Relaxed crystal structures

AgCuS (P4/nmm), relaxed in r2SCAN:
{"group": "P4/nmm", "origin": 2, "cell": {"a": 3.95, "c": 6.127}, "sites": [["Cu", "2a", 0.75, 0.25, 0], ["S", "2c", 0.25, 0.25, 0.2292], ["Ag", "2c", 0.25, 0.25, 0.6526]]}

AgCuS (Pnma), relaxed in r2SCAN:
{"group": "Pnma", "cell": {"a": 6.901, "b": 4.025, "c": 6.749}, "sites": [["Ag", "4c", 0.0013, 0.25, 0.6572], ["Cu", "4c", 0.1386, 0.25, 0.0526], ["S", "4c", 0.7833, 0.25, 0.1227]]}

AgCuS (Pnma), relaxed in r2SCAN:
{"group": "Pnma", "cell": {"a": 12.369, "b": 3.74, "c": 4.233}, "sites": [["Ag", "4c", 0.0739, 0.25, 0.3426], ["Cu", "4c", 0.2391, 0.25, 0.9349], ["S", "4c", 0.3686, 0.25, 0.314]]}

AgCuS (P63/mmc), relaxed in r2SCAN:
{"group": "P6_3/mmc", "cell": {"a": 3.908, "c": 7.488}, "sites": [["Ag", "2a", 0, 0, 0], ["Cu", "2c", "1/3", "2/3", 0.25], ["S", "2d", "1/3", "2/3", 0.75]]}

AgCuS (P213), relaxed in r2SCAN:
{"group": "P2_13", "cell": {"a": 5.86}, "sites": [["Ag", "4a", 0.5874, 0.5874, 0.5874], ["Cu", "4a", 0.3176, 0.3176, 0.3176], ["S", "4a", 0.973, 0.973, 0.973]]}

AgCuS (P21/m), relaxed in r2SCAN:
{"group": "P2_1/m", "cell": {"a": 3.879, "b": 3.675, "c": 21.022, "beta": 92.53}, "sites": [["Ag", "2e", 0.0726, 0.25, 0.1529], ["Ag", "2e", 0.6219, 0.25, 0.7328], ["Ag", "2e", 0.6819, 0.25, 0.4552], ["Cu", "2e", 0.127, 0.25, 0.3583], ["Cu", "2e", 0.5078, 0.25, 0.0401], ["Cu", "2e", 0.9863, 0.25, 0.9562], ["S", "2e", 0.468, 0.25, 0.8908], ["S", "2e", 0.8146, 0.25, 0.5801], ["S", "2e", 0.8552, 0.25, 0.2636]]}

AgCuS (P21/m), relaxed in r2SCAN:
{"group": "P2_1/m", "cell": {"a": 3.795, "b": 3.72, "c": 21.601, "beta": 90.96}, "sites": [["Ag", "2e", 0.0135, 0.25, 0.3511], ["Ag", "2e", 0.1109, 0.25, 0.1423], ["Ag", "2e", 0.7062, 0.25, 0.7557], ["Cu", "2e", 0.0012, 0.25, 0.5423], ["Cu", "2e", 0.2422, 0.25, 0.993], ["Cu", "2e", 0.4947, 0.25, 0.4605], ["S", "2e", 0.5056, 0.25, 0.6074], ["S", "2e", 0.7361, 0.25, 0.9348], ["S", "2e", 0.7807, 0.25, 0.2406]]}
